Relaxed crystal structures

In2Bi3 (I-43d), relaxed in r2SCAN:
{"group": "I-43d", "cell": {"a": 10.926}, "sites": [["In", "16c", 0.0344, 0.0344, 0.0344], ["Bi", "24d", 0.2208, 0, 0.25]]}

Ba2Bi3 (I-43d), relaxed in r2SCAN:
{"group": "I-43d", "cell": {"a": 11.987}, "sites": [["Ba", "16c", 0.0401, 0.0401, 0.0401], ["Bi", "24d", 0.252, 0, 0.25]]}

Hg3In2 (I-43d), relaxed in r2SCAN:
{"group": "I-43d", "cell": {"a": 10.363}, "sites": [["In", "16c", 0.0359, 0.0359, 0.0359], ["Hg", "24d", 0.2333, 0, 0.25]]}

Hg3In2 (I-43d), relaxed in PBEsol:
{"group": "I-43d", "cell": {"a": 10.202}, "sites": [["In", "16c", 0.036, 0.036, 0.036], ["Hg", "24d", 0.2331, 0, 0.25]]}

Hg2In3 (I-43d), relaxed in r2SCAN:
{"group": "I-43d", "cell": {"a": 10.355}, "sites": [["Hg", "16c", 0.0355, 0.0355, 0.0355], ["In", "24d", 0.2282, 0, 0.25]]}

Zn2In3 (I-43d), relaxed in r2SCAN:
{"group": "I-43d", "cell": {"a": 9.851}, "sites": [["Zn", "16c", 0.032, 0.032, 0.032], ["In", "24d", 0.2209, 0, 0.25]]}

Hg2Ga3 (I-43d), relaxed in r2SCAN:
{"group": "I-43d", "cell": {"a": 9.633}, "sites": [["Hg", "16c", 0.0397, 0.0397, 0.0397], ["Ga", "24d", 0.238, 0, 0.25]]}

Hg2Tl3 (I-43d), relaxed in r2SCAN:
{"group": "I-43d", "cell": {"a": 10.783}, "sites": [["Hg", "16c", 0.0346, 0.0346, 0.0346], ["Tl", "24d", 0.2272, 0, 0.25]]}

Cd2In3 (I-43d), relaxed in r2SCAN:
{"group": "I-43d", "cell": {"a": 10.321}, "sites": [["Cd", "16c", 0.0348, 0.0348, 0.0348], ["In", "24d", 0.2283, 0, 0.25]]}

Hg2In3 (R-3m), relaxed in r2SCAN:
{"group": "R-3m", "cell": {"a": 3.715, "c": 32.532}, "sites": [["Hg", "6c", 0, 0, 0.3991], ["In", "3a", 0, 0, 0], ["In", "6c", 0, 0, 0.2022]]}

Hg2In3 (I4/mmm), relaxed in r2SCAN:
{"group": "I4/mmm", "cell": {"a": 3.409, "c": 21.956}, "sites": [["Hg", "4e", 0, 0, 0.401], ["In", "2a", 0, 0, 0], ["In", "4e", 0, 0, 0.1977]]}
